Relaxed structures: Pm-3m ScPd3(111) on P63/mmc V2GaC(0001)

1 cell of ScPd3(111) on 4 of V2GaC(0001), with [1-10] along [11-20]; the film is strained by +3.9% and +3.9% in the plane and −2.6% along its normal. The learned potential PET-MAD placed the film on the substrate, for up to three pairs of terminations. DFT then relaxed up to 6 Å on each side of the interface, with the rest of the substrate held and the rest of the film rigid, and the same atoms of each slab alone.

The interface (8 C, 8 Ga, 18 Pd, 6 Sc and 16 V atoms), relaxed in r2SCAN+rVV10:
56
Lattice="5.8241 0 0 -2.912 5.0438 0 0 0 38.4" pbc="T T F"
Ga 0.001 1.687 7.199
Ga 2.913 1.687 7.199
Ga -1.455 4.208 7.199
Ga 1.457 4.208 7.199
V 1.456 0.843 9.284
V 4.368 0.843 9.284
V 0 3.365 9.284
V 2.912 3.365 9.284
C -0.002 0.003 10.385
C 2.91 0.003 10.385
C -1.458 2.525 10.385
C 1.454 2.525 10.385
V -0.001 1.684 11.487
V 2.911 1.684 11.487
V -1.457 4.206 11.487
V 1.455 4.206 11.487
Ga 1.452 0.845 13.565
Ga 4.364 0.85 13.567
Ga -0.008 3.365 13.567
Ga 2.911 3.365 13.568
V 0.003 1.681 15.667
V 2.905 1.681 15.667
V -1.459 4.211 15.667
V 1.453 4.206 15.651
C 2.915 0 16.766
C 5.819 0 16.769
C -1.457 2.523 16.769
C 1.455 2.528 16.769
V 4.366 0.853 17.825
V -0.011 3.36 17.825
V 2.923 3.357 17.825
V 1.457 0.841 17.888
Pd 0.024 1.668 19.989
Pd 2.887 1.67 19.992
Pd -1.459 4.232 19.992
Sc 1.45 4.207 20.332
Pd 0.023 0.021 22.316
Pd 2.879 0.02 22.316
Pd 1.45 2.493 22.316
Sc 4.362 2.525 22.35
Sc 1.449 0.845 24.54
Pd 4.361 0.845 24.54
Pd -0.007 3.367 24.54
Pd 2.905 3.367 24.54
Pd -0.007 1.686 26.771
Pd 2.905 1.686 26.771
Pd -1.463 4.208 26.771
Sc 1.449 4.208 26.771
Pd 2.905 0.003 28.986
Pd 5.811 0.007 28.986
Pd 1.446 2.532 28.986
Sc 4.351 2.526 29.034
Sc 1.447 0.847 31.067
Pd 4.354 0.882 31.184
Pd -0.042 3.349 31.183
Pd 2.932 3.356 31.186

The strained slab of Pm-3m ScPd3(111) alone (18 Pd and 6 Sc atoms), relaxed in r2SCAN+rVV10:
24
Lattice="5.8241 0 0 -2.912 5.0438 0 0 0 25.6" pbc="T T F"
Pd -0.02 1.692 7.274
Pd 2.921 1.698 7.274
Pd -1.468 4.185 7.274
Sc 1.443 4.211 7.398
Sc 4.361 2.525 9.436
Pd 2.9 0.006 9.461
Pd 5.817 0.001 9.46
Pd 1.451 2.526 9.46
Sc 1.449 0.843 11.684
Pd 4.361 0.843 11.684
Pd -0.007 3.365 11.684
Pd 2.905 3.365 11.684
Pd -0.007 1.684 13.915
Pd 2.905 1.684 13.915
Pd -1.463 4.206 13.915
Sc 1.449 4.206 13.915
Pd 2.906 0.001 16.13
Pd 5.811 0.005 16.13
Pd 1.446 2.53 16.13
Sc 4.351 2.524 16.178
Sc 1.447 0.845 18.211
Pd 4.355 0.88 18.328
Pd -0.042 3.348 18.327
Pd 2.932 3.354 18.33

The interface (8 C, 8 Ga, 18 Pd, 6 Sc and 16 V atoms), relaxed in r2SCAN+rVV10:
56
Lattice="5.8241 0 0 -2.912 5.0438 0 0 0 38.4" pbc="T T F"
V -0.001 1.68 7.298
V 2.911 1.68 7.298
V -1.457 4.202 7.298
V 1.455 4.202 7.298
C 0.001 0 8.339
C 2.913 0 8.339
C -1.455 2.522 8.339
C 1.457 2.522 8.339
V 1.458 0.841 9.44
V 4.37 0.841 9.44
V 0.002 3.362 9.44
V 2.914 3.362 9.44
Ga 0 1.681 11.539
Ga 2.912 1.681 11.539
Ga -1.456 4.203 11.539
Ga 1.456 4.203 11.539
V 1.457 0.839 13.621
V 4.369 0.838 13.618
V 0.002 3.362 13.618
V 2.909 3.363 13.618
C 1.456 2.526 14.732
C 4.368 2.521 14.718
C 0.004 5.04 14.733
C 2.908 5.04 14.732
V -0.003 1.682 15.82
V 2.918 1.685 15.82
V -1.457 4.195 15.819
V 1.455 4.202 15.843
Ga 1.458 0.837 17.923
Ga 4.366 0.873 17.913
Ga -0.03 3.346 17.913
Ga 2.937 3.346 17.915
Pd 0.011 1.672 19.907
Pd 2.906 1.674 19.909
Pd -1.454 4.209 19.909
Sc 1.456 4.2 20.273
Pd 0.03 0.013 22.219
Pd 2.884 0.013 22.22
Pd 1.457 2.485 22.219
Sc 4.367 2.519 22.262
Sc 1.458 0.836 24.45
Pd 4.37 0.836 24.45
Pd 0.002 3.358 24.45
Pd 2.914 3.358 24.45
Pd 0.002 1.677 26.681
Pd 2.914 1.677 26.681
Pd -1.454 4.199 26.681
Sc 1.458 4.199 26.681
Pd 1.455 2.523 28.896
Sc 4.36 2.517 28.944
Pd 0.003 5.038 28.896
Pd 2.908 5.042 28.896
Sc 1.456 0.838 30.977
Pd 4.364 0.873 31.094
Pd -0.033 3.34 31.093
Pd 2.941 3.347 31.096
